Relaxed surfaces of VO2 (P21/c)

Miller indices refer to the conventional cell with roughly a = 5.8 Å, b = 4.5 Å, c = 5.4 Å, beta = 122.7°. A slab's termination, or an adsorbate's site, needn't be the most stable one. Unless it was free, the lattice is the bulk crystal's, which may come from another functional.

A (011) slab with OH added as an adsorbate (1 H, 25 O and 12 V atoms, net moment 11 μB), relaxed in r2SCAN+U with the first 12 atoms held:
38
Lattice="5.9945 0 0 2.9872 6.2908 0 0 0 23.4129" pbc="T T F"
O 6.012 0.04 5.818
O 2.808 0.041 5.885
V 1.342 0.042 6.767
O 4.434 2.019 6.961
O 7.428 4.355 6.962
V 4.239 0.041 7.149
O 1.434 1.956 7.082
O 4.429 4.419 7.085
V 2.945 3.185 7.404
V 5.942 3.189 7.404
O 3.166 0.041 8.407
O 5.973 0.042 8.374
O 3 3.191 9.102
O 5.967 3.176 9.134
V 0.021 0.033 10.113
O 1.511 1.257 10.421
O 4.508 1.285 10.403
V 7.506 3.195 10.432
O 4.513 5.106 10.396
O 7.495 5.103 10.42
V 4.701 3.184 10.617
V 3.009 0.053 10.714
O 3.077 3.198 11.698
O 5.956 3.194 11.781
O 5.869 0.053 12.394
O 3.044 0.044 12.459
V 3.059 3.194 13.424
V 4.765 0.06 13.632
O 1.605 1.969 13.717
O 4.551 4.438 13.779
O 7.588 4.398 13.848
O 4.51 2.001 13.853
V 1.676 0.051 14.056
V 6.066 3.203 14.055
O 0.197 0.109 14.931
O 2.983 0.048 15.023
O 6.091 3.045 15.793
H 5.825 2.195 16.175

A (011) slab with OH added as an adsorbate (1 H, 25 O and 12 V atoms, net moment 11 μB), relaxed in r2SCAN+U with the first 12 atoms held:
38
Lattice="5.9945 0 0 2.9872 6.2908 0 0 0 23.4129" pbc="T T F"
O 6.012 0.04 5.818
O 2.808 0.041 5.885
V 1.342 0.042 6.767
O 4.434 2.019 6.961
O 7.428 4.355 6.962
V 4.239 0.041 7.149
O 1.434 1.956 7.082
O 4.429 4.419 7.085
V 2.945 3.185 7.404
V 5.942 3.189 7.404
O 3.166 0.041 8.407
O 5.973 0.042 8.374
O 2.98 3.19 9.101
O 5.988 3.188 9.121
V 6.013 0.047 10.113
O 1.526 1.316 10.377
O 4.492 1.257 10.382
O 7.509 5.038 10.368
O 4.493 5.133 10.377
V 4.528 3.187 10.489
V 7.398 3.213 10.527
V 2.995 0.058 10.655
O 2.958 3.214 11.676
O 6.024 3.173 11.738
O 5.865 0.047 12.323
O 3.045 0.019 12.386
V 3.048 3.186 13.402
V 4.762 0.051 13.577
O 1.627 1.937 13.664
O 4.482 1.987 13.748
O 4.546 4.44 13.684
O 7.59 4.404 13.81
V 6.053 3.211 13.888
V 1.677 0.052 13.997
O 0.194 0.102 14.872
O 2.993 0.029 14.953
O 6.066 2.971 15.625
H 5.912 2.073 15.955

A (011) slab with OH added as an adsorbate (1 H, 25 O and 12 V atoms, net moment 11 μB), relaxed in r2SCAN+U with the first 12 atoms held:
38
Lattice="5.9945 0 0 2.9872 6.2908 0 0 0 23.4129" pbc="T T F"
O 6.012 0.04 5.818
O 2.808 0.041 5.885
V 1.342 0.042 6.767
O 4.434 2.019 6.961
O 7.428 4.355 6.962
V 4.239 0.041 7.149
O 1.434 1.956 7.082
O 4.429 4.419 7.085
V 2.945 3.185 7.404
V 5.942 3.189 7.404
O 3.166 0.041 8.407
O 5.973 0.042 8.374
O 2.988 3.218 9.113
O 5.989 3.151 9.107
V 0.023 0.031 10.117
O 1.586 1.239 10.381
O 4.441 1.257 10.374
O 4.568 5.128 10.369
O 7.44 5.118 10.368
V 4.566 3.202 10.508
V 7.442 3.21 10.503
V 3.018 0.074 10.648
O 3.018 3.241 11.688
O 6.012 3.161 11.747
O 5.859 0.055 12.315
O 3.077 0.027 12.362
V 3.073 3.193 13.398
V 4.768 0.061 13.593
O 1.639 1.929 13.623
O 4.561 4.468 13.658
O 4.506 1.992 13.783
V 6.08 3.219 13.84
O 7.612 4.409 13.804
V 1.673 0.059 13.997
O 3.018 0.037 14.926
O 0.205 0.102 14.876
O 6.092 3.051 15.594
H 5.687 2.283 16.014

A (011) slab with OH added as an adsorbate (1 H, 25 O and 12 V atoms, net moment 11 μB), relaxed in r2SCAN+U with the first 12 atoms held:
38
Lattice="5.9945 0 0 2.9872 6.2908 0 0 0 23.4129" pbc="T T F"
O 6.012 0.04 5.818
O 2.808 0.041 5.885
V 1.342 0.042 6.767
O 4.434 2.019 6.961
O 7.428 4.355 6.962
V 4.239 0.041 7.149
O 1.434 1.956 7.082
O 4.429 4.419 7.085
V 2.945 3.185 7.404
V 5.942 3.189 7.404
O 3.166 0.041 8.407
O 5.973 0.042 8.374
O 2.994 3.189 9.101
O 5.994 3.177 9.122
V 0.036 0.029 10.114
O 1.529 1.235 10.388
O 4.489 1.34 10.377
O 4.494 5.06 10.376
O 7.512 5.115 10.384
V 4.62 3.166 10.535
V 7.482 3.202 10.485
V 3.011 0.041 10.658
O 3.074 3.205 11.681
O 6.012 3.187 11.741
O 5.878 0.071 12.331
O 3.072 0.034 12.387
V 3.092 3.199 13.407
V 4.785 0.067 13.592
O 1.651 1.959 13.644
O 4.573 4.462 13.695
O 4.52 2.001 13.802
O 7.625 4.413 13.802
V 6.092 3.224 13.894
V 1.699 0.066 14
O 0.224 0.118 14.877
O 3.02 0.051 14.953
O 6.11 3.043 15.641
H 5.79 2.219 16.032

A (011) slab with OH added as an adsorbate (1 H, 25 O and 12 V atoms, net moment 11 μB), relaxed in r2SCAN+U with the first 12 atoms held:
38
Lattice="5.9945 0 0 2.9872 6.2908 0 0 0 23.4129" pbc="T T F"
O 6.012 0.04 5.818
O 2.808 0.041 5.885
V 1.342 0.042 6.767
O 4.434 2.019 6.961
O 7.428 4.355 6.962
V 4.239 0.041 7.149
O 1.434 1.956 7.082
O 4.429 4.419 7.085
V 2.945 3.185 7.404
V 5.942 3.189 7.404
O 3.166 0.041 8.407
O 5.973 0.042 8.374
O 2.979 3.189 9.102
O 5.988 3.189 9.122
V 6.016 0.049 10.112
O 1.524 1.309 10.379
O 4.492 1.258 10.383
O 7.513 5.039 10.372
O 4.492 5.13 10.38
V 4.527 3.184 10.489
V 7.395 3.221 10.528
V 2.991 0.061 10.656
O 2.961 3.203 11.678
O 6.021 3.172 11.739
O 5.863 0.048 12.331
O 3.044 0.021 12.387
V 3.044 3.185 13.403
V 4.758 0.048 13.581
O 1.618 1.938 13.669
O 4.538 4.438 13.682
O 4.485 1.985 13.763
O 7.586 4.401 13.811
V 6.049 3.206 13.895
V 1.669 0.049 13.999
O 0.19 0.095 14.876
O 2.988 0.025 14.952
O 6.061 3 15.636
H 5.835 2.136 16.007

A (011) slab with O added as an adsorbate (25 O and 12 V atoms, net moment 10 μB), relaxed in r2SCAN+U with the first 12 atoms held:
37
Lattice="5.9945 0 0 2.9872 6.2908 0 0 0 23.4129" pbc="T T F"
O 6.012 0.04 5.818
O 2.808 0.041 5.885
V 1.342 0.042 6.767
O 4.434 2.019 6.961
O 7.428 4.355 6.962
V 4.239 0.041 7.149
O 1.434 1.956 7.082
O 4.429 4.419 7.085
V 2.945 3.185 7.404
V 5.942 3.189 7.404
O 3.166 0.041 8.407
O 5.973 0.042 8.374
O 2.982 3.192 9.098
O 5.988 3.183 9.12
V 6.008 0.043 10.107
O 1.531 1.311 10.383
O 4.489 1.255 10.395
O 7.521 5.048 10.393
O 4.481 5.128 10.387
V 4.524 3.186 10.492
V 7.387 3.202 10.531
V 2.998 0.049 10.673
O 2.968 3.189 11.706
O 6.015 3.192 11.697
O 5.861 0.097 12.366
O 6.004 6.287 12.402
V 3.05 3.197 13.44
V 4.796 0.065 13.649
O 1.709 1.956 13.75
O 4.442 4.424 13.705
O 4.402 1.979 13.785
O 7.711 4.403 13.81
V 1.695 0.031 13.995
V 6.057 3.19 14.063
O 0.2 0.118 14.87
O 6.012 6.245 14.931
O 6.039 3.187 15.627

A (011) slab with O added as an adsorbate (25 O and 12 V atoms, net moment 10 μB), relaxed in r2SCAN+U with the first 12 atoms held:
37
Lattice="5.9945 0 0 2.9872 6.2908 0 0 0 23.4129" pbc="T T F"
O 6.012 0.04 5.818
O 2.808 0.041 5.885
V 1.342 0.042 6.767
O 4.434 2.019 6.961
O 7.428 4.355 6.962
V 4.239 0.041 7.149
O 1.434 1.956 7.082
O 4.429 4.419 7.085
V 2.945 3.185 7.404
V 5.942 3.189 7.404
O 3.166 0.041 8.407
O 5.973 0.042 8.374
O 2.994 3.185 9.099
O 5.996 3.185 9.123
V 0.039 0.026 10.108
O 1.526 1.24 10.382
O 4.488 1.338 10.4
O 4.473 5.058 10.378
O 7.534 5.119 10.402
V 4.632 3.16 10.538
V 7.484 3.198 10.497
V 3.01 0.032 10.651
O 3.067 3.202 11.718
O 6.019 3.206 11.71
O 5.938 0.123 12.417
O 5.99 6.277 12.366
V 3.065 3.232 13.447
V 4.938 0.134 13.758
O 4.482 1.943 13.785
O 1.779 1.983 13.785
O 4.455 4.382 13.779
O 7.737 4.449 13.752
V 1.837 0.017 13.94
V 6.11 3.192 14.068
O 0.17 0.142 14.904
O 6.156 6.228 14.88
O 6.105 3.197 15.633

A (011) slab with O added as an adsorbate (25 O and 12 V atoms, net moment 12 μB), relaxed in r2SCAN+U with the first 12 atoms held:
37
Lattice="5.9945 0 0 2.9872 6.2908 0 0 0 23.4129" pbc="T T F"
O 6.012 0.04 5.818
O 2.808 0.041 5.885
V 1.342 0.042 6.767
O 4.434 2.019 6.961
O 7.428 4.355 6.962
V 4.239 0.041 7.149
O 1.434 1.956 7.082
O 4.429 4.419 7.085
V 2.945 3.185 7.404
V 5.942 3.189 7.404
O 3.166 0.041 8.407
O 5.973 0.042 8.374
O 2.985 3.199 9.125
O 5.987 3.188 9.12
V 6.011 0.043 10.105
O 1.51 1.254 10.44
O 4.504 1.273 10.418
O 4.506 5.126 10.445
V 4.528 3.185 10.476
V 7.48 3.189 10.466
O 7.495 5.106 10.453
V 3.013 0.05 10.76
O 3.016 3.188 11.754
O 5.994 3.173 11.808
O 3.087 0.081 12.514
O 5.831 0.118 12.464
V 3.069 3.276 13.452
V 6.161 3.234 13.602
V 4.781 0.013 13.73
O 4.54 4.49 13.672
O 1.654 1.976 13.79
O 7.61 4.396 13.914
O 4.498 2 14.044
V 1.7 0.06 14.097
O 0.238 0.037 14.982
O 3.023 -0.001 15.055
O 5.315 2.549 15.097

A (011) slab with O added as an adsorbate (25 O and 12 V atoms, net moment 10 μB), relaxed in r2SCAN+U with the first 12 atoms held:
37
Lattice="5.9945 0 0 2.9872 6.2908 0 0 0 23.4129" pbc="T T F"
O 6.012 0.04 5.818
O 2.808 0.041 5.885
V 1.342 0.042 6.767
O 4.434 2.019 6.961
O 7.428 4.355 6.962
V 4.239 0.041 7.149
O 1.434 1.956 7.082
O 4.429 4.419 7.085
V 2.945 3.185 7.404
V 5.942 3.189 7.404
O 3.166 0.041 8.407
O 5.973 0.042 8.374
O 3.009 3.191 9.101
O 5.971 3.175 9.128
V 0.022 0.034 10.111
O 1.524 1.255 10.407
O 4.501 1.274 10.414
V 1.53 3.196 10.427
O 4.508 5.107 10.393
O 7.504 5.107 10.42
V 4.7 3.18 10.627
V 3.011 0.048 10.683
O 3.082 3.184 11.727
O 5.968 3.201 11.731
O 5.909 0.073 12.396
O 3.008 0.022 12.456
V 3.111 3.179 13.459
V 4.984 0.075 13.764
O 1.715 1.931 13.838
O 4.544 1.925 13.844
O 7.694 4.449 13.831
O 4.559 4.449 13.856
V 4.897 6.288 13.984
V 6.148 3.18 14.236
O 0.256 0.109 14.899
O 6.148 6.266 14.998
O 6.127 3.175 15.798

A (011) slab with O added as an adsorbate (25 O and 12 V atoms, net moment 10 μB), relaxed in r2SCAN+U with the first 12 atoms held:
37
Lattice="5.9945 0 0 2.9872 6.2908 0 0 0 23.4129" pbc="T T F"
O 6.012 0.04 5.818
O 2.808 0.041 5.885
V 1.342 0.042 6.767
O 4.434 2.019 6.961
O 7.428 4.355 6.962
V 4.239 0.041 7.149
O 1.434 1.956 7.082
O 4.429 4.419 7.085
V 2.945 3.185 7.404
V 5.942 3.189 7.404
O 3.166 0.041 8.407
O 5.973 0.042 8.374
O 3.003 3.2 9.108
O 5.969 3.181 9.129
V 0.017 0.035 10.112
O 1.511 1.256 10.43
O 4.496 1.278 10.412
V 1.52 3.199 10.426
O 4.503 5.113 10.416
O 7.492 5.109 10.439
V 4.688 3.18 10.615
V 3.003 0.055 10.742
O 3.076 3.182 11.744
O 5.952 3.186 11.72
O 5.87 0.045 12.422
O 3.037 0.07 12.497
V 3.072 3.191 13.463
V 4.794 0.054 13.676
O 1.578 1.98 13.797
O 4.604 4.407 13.814
O 4.576 2.002 13.882
O 7.581 4.383 13.859
V 1.705 0.042 14.083
V 6.081 3.19 14.212
O 0.22 0.057 14.943
O 3.008 0.043 15.05
O 6.089 3.189 15.768

A (011) slab with O added as an adsorbate (25 O and 12 V atoms, net moment 10 μB), relaxed in r2SCAN+U with the first 12 atoms held:
37
Lattice="5.9945 0 0 2.9872 6.2908 0 0 0 23.4129" pbc="T T F"
O 6.012 0.04 5.818
O 2.808 0.041 5.885
V 1.342 0.042 6.767
O 4.434 2.019 6.961
O 7.428 4.355 6.962
V 4.239 0.041 7.149
O 1.434 1.956 7.082
O 4.429 4.419 7.085
V 2.945 3.185 7.404
V 5.942 3.189 7.404
O 3.166 0.041 8.407
O 5.973 0.042 8.374
O 2.961 3.192 9.11
O 6.007 3.191 9.13
V 0.019 0.034 10.106
O 1.517 1.264 10.401
O 4.52 1.27 10.44
V 4.487 3.185 10.424
O 4.495 5.113 10.435
O 7.515 5.104 10.431
V 7.333 3.19 10.613
V 3.013 0.052 10.73
O 6.076 3.192 11.723
O 2.969 3.176 11.752
O 5.924 0.038 12.509
O 3.01 0.071 12.459
V 3.072 3.181 13.466
V 4.919 0.062 13.827
O 4.593 4.368 13.832
O 1.584 2.017 13.869
O 4.594 1.965 13.857
O 7.589 4.423 13.858
V 1.817 0.059 14.022
V 6.079 3.231 14.224
O 3.131 0.028 14.993
O 0.14 0.063 14.986
O 6.065 3.224 15.781

A (011) slab with O added as an adsorbate (25 O and 12 V atoms, net moment 10 μB), relaxed in r2SCAN+U with the first 12 atoms held:
37
Lattice="5.9945 0 0 2.9872 6.2908 0 0 0 23.4129" pbc="T T F"
O 6.012 0.04 5.818
O 2.808 0.041 5.885
V 1.342 0.042 6.767
O 4.434 2.019 6.961
O 7.428 4.355 6.962
V 4.239 0.041 7.149
O 1.434 1.956 7.082
O 4.429 4.419 7.085
V 2.945 3.185 7.404
V 5.942 3.189 7.404
O 3.166 0.041 8.407
O 5.973 0.042 8.374
O 2.96 3.195 9.109
O 6.009 3.185 9.127
V 0.021 0.032 10.111
O 1.526 1.258 10.407
O 4.508 1.27 10.424
V 4.491 3.18 10.421
O 4.506 5.114 10.429
O 7.501 5.102 10.414
V 7.339 3.193 10.605
V 3.01 0.051 10.734
O 2.974 3.187 11.739
O 6.081 3.18 11.712
O 5.881 0.031 12.41
O 3.051 0.067 12.49
V 3.09 3.191 13.454
V 4.815 0.047 13.672
O 1.608 1.978 13.817
O 4.63 4.405 13.781
O 4.603 2.002 13.859
O 7.609 4.38 13.876
V 1.731 0.046 14.075
V 6.091 3.194 14.207
O 0.244 0.051 14.931
O 3.034 0.031 15.043
O 6.081 3.199 15.763

A (011) slab (24 O and 12 V atoms, net moment 12 μB), relaxed in r2SCAN+U with the first 12 atoms held:
36
Lattice="5.9945 0 0 2.9872 6.2908 0 0 0 23.4129" pbc="T T F"
O 6.012 0.04 5.818
O 2.808 0.041 5.885
V 1.342 0.042 6.767
O 4.434 2.019 6.961
O 7.428 4.355 6.962
V 4.239 0.041 7.149
O 1.434 1.956 7.082
O 4.429 4.419 7.085
V 2.945 3.185 7.404
V 5.942 3.189 7.404
O 3.166 0.041 8.407
O 5.973 0.042 8.374
O 2.988 3.187 9.125
O 5.987 3.186 9.125
V 6.009 0.041 10.107
O 1.501 1.259 10.453
O 4.517 1.266 10.472
V 4.5 3.182 10.458
V 7.498 3.191 10.46
O 4.49 5.113 10.452
O 7.507 5.107 10.473
V 3.004 0.041 10.793
O 3.015 3.174 11.799
O 6.011 3.199 11.8
O 2.984 0.041 12.51
O 5.922 0.042 12.581
V 3.053 3.183 13.517
V 6.05 3.19 13.518
V 4.905 0.042 13.891
O 1.564 2.017 13.924
O 4.565 1.955 13.888
O 4.558 4.356 13.924
O 7.56 4.418 13.887
V 1.79 0.041 14.094
O 0.114 0.041 15.064
O 3.118 0.04 15.05

A (011) slab with O2H added as an adsorbate (1 H, 26 O and 12 V atoms, net moment 11 μB), relaxed in r2SCAN+U with the first 12 atoms held:
39
Lattice="5.9945 0 0 2.9872 6.2908 0 0 0 23.4129" pbc="T T F"
O 6.012 0.04 5.818
O 2.808 0.041 5.885
V 1.342 0.042 6.767
O 4.434 2.019 6.961
O 7.428 4.355 6.962
V 4.239 0.041 7.149
O 1.434 1.956 7.082
O 4.429 4.419 7.085
V 2.945 3.185 7.404
V 5.942 3.189 7.404
O 3.166 0.041 8.407
O 5.973 0.042 8.374
O 2.989 3.195 9.118
O 5.988 3.18 9.123
V 6.013 0.041 10.106
O 1.512 1.257 10.431
O 4.506 1.27 10.433
O 4.508 5.121 10.429
O 7.489 5.107 10.434
V 4.524 3.177 10.472
V 7.48 3.199 10.47
V 3.004 0.044 10.753
O 3.015 3.191 11.744
O 6.016 3.191 11.816
O 5.872 0.066 12.426
O 3.047 0.037 12.515
V 3.061 3.203 13.462
V 6.071 3.196 13.595
V 4.779 0.065 13.656
O 1.622 1.954 13.785
O 4.54 4.458 13.786
O 4.523 2.005 13.877
O 7.608 4.398 13.871
V 1.716 0.037 14.092
O 0.198 0.122 14.98
O 2.996 0.039 15.077
O 6.061 3.26 15.727
H 6.043 1.359 15.89
O 6.002 2.193 16.495

A (011) slab with O2H added as an adsorbate (1 H, 26 O and 12 V atoms, net moment 11 μB), relaxed in r2SCAN+U with the first 12 atoms held:
39
Lattice="5.9945 0 0 2.9872 6.2908 0 0 0 23.4129" pbc="T T F"
O 6.012 0.04 5.818
O 2.808 0.041 5.885
V 1.342 0.042 6.767
O 4.434 2.019 6.961
O 7.428 4.355 6.962
V 4.239 0.041 7.149
O 1.434 1.956 7.082
O 4.429 4.419 7.085
V 2.945 3.185 7.404
V 5.942 3.189 7.404
O 3.166 0.041 8.407
O 5.973 0.042 8.374
O 3.004 3.193 9.105
O 5.967 3.178 9.134
V 0.023 0.035 10.114
O 1.51 1.262 10.413
O 4.503 1.291 10.392
V 7.505 3.201 10.439
O 4.506 5.109 10.4
O 7.499 5.106 10.42
V 4.68 3.179 10.611
V 3.006 0.057 10.709
O 3.076 3.187 11.705
O 5.951 3.197 11.78
O 3.041 0.051 12.445
O 5.858 0.09 12.392
V 3.041 3.198 13.438
V 4.766 0.078 13.645
O 1.588 1.961 13.679
O 4.532 4.435 13.766
O 7.575 4.419 13.781
O 4.499 2.016 13.887
V 6.056 3.213 13.932
V 1.667 0.056 14.032
O 0.199 0.094 14.918
O 2.977 0.051 14.999
O 6.263 3.076 15.713
O 1.573 3.171 16.243
H 1.596 2.374 16.798

A (011) slab with O2H added as an adsorbate (1 H, 26 O and 12 V atoms, net moment 11 μB), relaxed in r2SCAN+U with the first 12 atoms held:
39
Lattice="5.9945 0 0 2.9872 6.2908 0 0 0 23.4129" pbc="T T F"
O 6.012 0.04 5.818
O 2.808 0.041 5.885
V 1.342 0.042 6.767
O 4.434 2.019 6.961
O 7.428 4.355 6.962
V 4.239 0.041 7.149
O 1.434 1.956 7.082
O 4.429 4.419 7.085
V 2.945 3.185 7.404
V 5.942 3.189 7.404
O 3.166 0.041 8.407
O 5.973 0.042 8.374
O 2.98 3.196 9.107
O 5.991 3.191 9.12
V 6.015 0.051 10.115
O 1.52 1.317 10.371
O 4.494 1.265 10.377
O 7.507 5.041 10.375
O 4.489 5.135 10.388
V 4.527 3.189 10.486
V 7.422 3.212 10.521
V 2.999 0.058 10.661
O 2.964 3.187 11.685
O 6.032 3.184 11.738
O 5.843 0.079 12.34
O 3.043 0.028 12.381
V 3.022 3.192 13.425
V 4.759 0.053 13.616
O 1.604 1.927 13.646
O 4.51 4.442 13.669
O 4.484 2.002 13.823
V 6.02 3.2 13.77
O 7.583 4.408 13.774
V 1.663 0.056 13.994
O 2.993 0.019 14.94
O 0.195 0.076 14.878
O 6.188 3.049 15.575
O 7.456 3.192 16.168
H 1.406 2.515 16.862

A (011) slab with O2H added as an adsorbate (1 H, 26 O and 12 V atoms, net moment 11 μB), relaxed in r2SCAN+U with the first 12 atoms held:
39
Lattice="5.9945 0 0 2.9872 6.2908 0 0 0 23.4129" pbc="T T F"
O 6.012 0.04 5.818
O 2.808 0.041 5.885
V 1.342 0.042 6.767
O 4.434 2.019 6.961
O 7.428 4.355 6.962
V 4.239 0.041 7.149
O 1.434 1.956 7.082
O 4.429 4.419 7.085
V 2.945 3.185 7.404
V 5.942 3.189 7.404
O 3.166 0.041 8.407
O 5.973 0.042 8.374
O 2.986 3.221 9.112
O 5.989 3.154 9.106
V 0.022 0.033 10.117
O 1.586 1.238 10.378
O 4.434 1.258 10.373
O 4.561 5.132 10.371
O 7.442 5.118 10.371
V 4.55 3.199 10.491
V 7.449 3.207 10.498
V 3.019 0.068 10.655
O 3.02 3.223 11.698
O 6.02 3.165 11.738
O 5.844 0.074 12.331
O 3.06 0.024 12.357
V 3.038 3.195 13.42
V 4.765 0.053 13.627
O 1.614 1.912 13.607
V 6.027 3.201 13.739
O 4.526 4.459 13.669
O 4.494 1.998 13.828
O 7.586 4.408 13.76
V 1.659 0.062 13.991
O 3.012 0.028 14.914
O 0.198 0.082 14.883
O 6.217 3.032 15.549
O 7.493 3.177 16.126
H 1.452 2.505 16.824

A (011) slab with O2H added as an adsorbate (1 H, 26 O and 12 V atoms, net moment 11 μB), relaxed in r2SCAN+U with the first 12 atoms held:
39
Lattice="5.9945 0 0 2.9872 6.2908 0 0 0 23.4129" pbc="T T F"
O 6.012 0.04 5.818
O 2.808 0.041 5.885
V 1.342 0.042 6.767
O 4.434 2.019 6.961
O 7.428 4.355 6.962
V 4.239 0.041 7.149
O 1.434 1.956 7.082
O 4.429 4.419 7.085
V 2.945 3.185 7.404
V 5.942 3.189 7.404
O 3.166 0.041 8.407
O 5.973 0.042 8.374
O 2.997 3.191 9.104
O 5.991 3.18 9.12
V 0.034 0.03 10.116
O 1.529 1.236 10.381
O 4.488 1.341 10.368
O 4.491 5.059 10.373
O 7.514 5.113 10.382
V 4.598 3.166 10.527
V 7.486 3.201 10.483
V 3.01 0.039 10.653
O 3.076 3.191 11.692
O 6.012 3.188 11.733
O 5.865 0.092 12.329
O 3.065 0.028 12.377
V 3.058 3.195 13.431
V 4.786 0.062 13.606
O 1.623 1.939 13.599
O 4.548 4.448 13.698
O 7.606 4.419 13.738
O 4.513 2.005 13.843
V 6.046 3.214 13.782
V 1.69 0.072 13.981
O 3.012 0.049 14.939
O 0.223 0.094 14.865
O 6.298 3.045 15.574
O 1.61 3.133 16.096
H 1.622 2.354 16.675

A (011) slab with O2H added as an adsorbate (1 H, 26 O and 12 V atoms, net moment 11 μB), relaxed in r2SCAN+U with the first 12 atoms held:
39
Lattice="5.9945 0 0 2.9872 6.2908 0 0 0 23.4129" pbc="T T F"
O 6.012 0.04 5.818
O 2.808 0.041 5.885
V 1.342 0.042 6.767
O 4.434 2.019 6.961
O 7.428 4.355 6.962
V 4.239 0.041 7.149
O 1.434 1.956 7.082
O 4.429 4.419 7.085
V 2.945 3.185 7.404
V 5.942 3.189 7.404
O 3.166 0.041 8.407
O 5.973 0.042 8.374
O 2.979 3.192 9.104
O 5.989 3.19 9.121
V 6.014 0.055 10.113
O 1.522 1.314 10.373
O 4.494 1.263 10.379
O 7.515 5.039 10.374
O 4.487 5.135 10.386
V 4.518 3.189 10.481
V 7.411 3.224 10.525
V 2.991 0.063 10.659
O 2.962 3.185 11.686
O 6.026 3.182 11.736
O 5.848 0.073 12.344
O 3.044 0.022 12.378
V 3.012 3.184 13.426
V 4.752 0.046 13.609
O 1.591 1.92 13.631
O 4.507 4.432 13.676
O 4.475 1.995 13.819
V 6.008 3.198 13.781
O 7.573 4.406 13.766
V 1.65 0.055 13.988
O 2.979 0.022 14.937
O 0.189 0.071 14.879
O 6.221 3.032 15.575
O 1.51 3.122 16.142
H 1.503 2.344 16.722

A (011) slab with O added as an adsorbate (25 O and 12 V atoms, net moment 10 μB), relaxed in r2SCAN+U with the first 12 atoms held:
37
Lattice="5.9945 0 0 2.9872 6.2908 0 0 0 23.4129" pbc="T T F"
O 6.012 0.04 5.818
O 2.808 0.041 5.885
V 1.342 0.042 6.767
O 4.434 2.019 6.961
O 7.428 4.355 6.962
V 4.239 0.041 7.149
O 1.434 1.956 7.082
O 4.429 4.419 7.085
V 2.945 3.185 7.404
V 5.942 3.189 7.404
O 3.166 0.041 8.407
O 5.973 0.042 8.374
O 2.972 3.197 9.128
O 6.004 3.178 9.108
V 6.013 0.047 10.111
O 1.515 1.258 10.414
O 4.507 1.265 10.435
V 4.518 3.175 10.428
O 4.501 5.116 10.431
O 7.487 5.093 10.412
V 1.69 3.194 10.613
V 3.005 0.027 10.739
O 2.958 3.173 11.717
O 6.075 3.187 11.744
O 5.869 0.038 12.422
O 3.039 0.01 12.493
V 6.069 3.177 13.462
V 4.793 0.024 13.678
O 1.609 1.957 13.809
O 4.572 4.385 13.795
O 4.588 1.985 13.859
O 7.572 4.365 13.887
V 1.703 0.022 14.078
V 3.072 3.164 14.212
O 0.22 0.016 14.941
O 3.007 0.036 15.044
O 3.088 3.162 15.767

A (011) slab with O2H added as an adsorbate (1 H, 26 O and 12 V atoms, net moment 11 μB), relaxed in r2SCAN+U with the first 12 atoms held:
39
Lattice="5.9945 0 0 2.9872 6.2908 0 0 0 23.4129" pbc="T T F"
O 6.012 0.04 5.818
O 2.808 0.041 5.885
V 1.342 0.042 6.767
O 4.434 2.019 6.961
O 7.428 4.355 6.962
V 4.239 0.041 7.149
O 1.434 1.956 7.082
O 4.429 4.419 7.085
V 2.945 3.185 7.404
V 5.942 3.189 7.404
O 3.166 0.041 8.407
O 5.973 0.042 8.374
O 2.993 3.188 9.12
O 5.994 3.179 9.105
V 0.032 0.048 10.116
O 1.5 1.31 10.381
O 4.524 1.255 10.388
O 7.48 5.029 10.371
O 4.515 5.133 10.382
V 1.602 3.203 10.528
V 4.487 3.169 10.482
V 3.009 0.038 10.662
O 3.015 3.18 11.735
O 6.07 3.183 11.691
O 8.849 6.272 12.343
O 3.064 0.039 12.383
V 6.061 3.165 13.427
V 4.783 0.009 13.62
O 4.622 4.418 13.632
O 1.549 1.91 13.688
O 4.613 1.949 13.753
V 3.055 3.15 13.788
O 7.509 4.355 13.852
V 1.687 0.003 13.994
O 3.017 0.036 14.942
O 3.209 6.271 14.88
O 3.236 3.279 15.589
O 4.514 3.12 16.16
H 4.446 3.73 16.912

A (011) slab with O2H added as an adsorbate (1 H, 26 O and 12 V atoms, net moment 11 μB), relaxed in r2SCAN+U with the first 12 atoms held:
39
Lattice="5.9945 0 0 2.9872 6.2908 0 0 0 23.4129" pbc="T T F"
O 6.012 0.04 5.818
O 2.808 0.041 5.885
V 1.342 0.042 6.767
O 4.434 2.019 6.961
O 7.428 4.355 6.962
V 4.239 0.041 7.149
O 1.434 1.956 7.082
O 4.429 4.419 7.085
V 2.945 3.185 7.404
V 5.942 3.189 7.404
O 3.166 0.041 8.407
O 5.973 0.042 8.374
O 2.994 3.19 9.12
O 5.994 3.18 9.105
V 0.033 0.051 10.116
O 1.501 1.31 10.379
O 4.524 1.256 10.386
O 7.479 5.03 10.371
O 4.515 5.135 10.383
V 1.602 3.207 10.528
V 4.487 3.17 10.482
V 3.008 0.041 10.66
O 3.014 3.181 11.734
O 6.071 3.181 11.692
O 8.849 6.276 12.34
O 3.064 0.045 12.381
V 6.06 3.17 13.429
V 4.781 0.013 13.617
O 4.62 4.425 13.617
O 1.55 1.916 13.694
O 4.612 1.952 13.75
V 3.055 3.155 13.787
O 7.508 4.36 13.85
V 1.687 0.007 13.989
O 3.015 0.034 14.94
O 3.21 6.273 14.876
O 3.266 3.314 15.585
O 4.559 3.194 16.131
H 4.539 3.906 16.788

A (011) slab with O2H added as an adsorbate (1 H, 26 O and 12 V atoms, net moment 11 μB), relaxed in r2SCAN+U with the first 12 atoms held:
39
Lattice="5.9945 0 0 2.9872 6.2908 0 0 0 23.4129" pbc="T T F"
O 6.012 0.04 5.818
O 2.808 0.041 5.885
V 1.342 0.042 6.767
O 4.434 2.019 6.961
O 7.428 4.355 6.962
V 4.239 0.041 7.149
O 1.434 1.956 7.082
O 4.429 4.419 7.085
V 2.945 3.185 7.404
V 5.942 3.189 7.404
O 3.166 0.041 8.407
O 5.973 0.042 8.374
O 2.991 3.174 9.122
O 5.978 3.179 9.102
V 0.022 0.026 10.11
O 1.5 1.237 10.389
O 4.524 1.334 10.374
O 4.509 5.06 10.365
O 7.485 5.106 10.366
V 4.398 3.146 10.534
V 1.533 3.181 10.493
V 2.993 0.011 10.637
O 5.954 3.192 11.669
O 3.03 3.208 11.758
O 8.829 6.279 12.325
O 3.063 0.032 12.365
V 6.033 3.167 13.395
V 4.739 0.025 13.581
O 1.513 1.912 13.554
O 4.604 4.455 13.629
O 4.596 1.957 13.799
O 7.465 4.359 13.847
V 3.022 3.18 13.901
V 1.64 0.022 13.956
O 0.198 0.032 14.851
O 2.974 0.109 14.929
O 3.523 3.611 15.605
O 2.544 2.611 15.869
H 3.05 1.772 15.961
